Relaxed point defects in Nd3Pt2 (R-3)

Each is one defect in a periodic cell, named by the atoms that it adds and removes. Nearby atoms may have rearranged, and its site needn't be the most stable one. Unless it was free, the lattice is the bulk crystal's, which may come from another functional.

One interstitial H atom (HNd9Pt6), relaxed in r2SCAN with the lattice free:
16
Lattice="4.4689 2.5801 -11.4153 -4.4688 2.5801 -11.4154 -0.0001 0 17.123" pbc="T T T"
Nd 1.227 3.294 -12.703
Pt 1.915 3.028 -9.785
Pt -1.634 3.158 -7.357
Nd 1.062 2 -6.995
Nd -2.209 2.695 -4.439
Pt 0.948 2.729 -4.077
Pt -0.892 2.47 -1.649
Nd 2.265 2.505 -1.287
Nd 0.028 0.019 -0.009
Nd -1.006 3.199 1.269
Pt 1.69 2.041 1.63
Nd 0.028 0.019 3.395
Pt -1.859 2.171 4.059
Nd -1.17 1.905 6.976
H 0.028 0.019 8.552
Nd 0.028 0.019 13.71
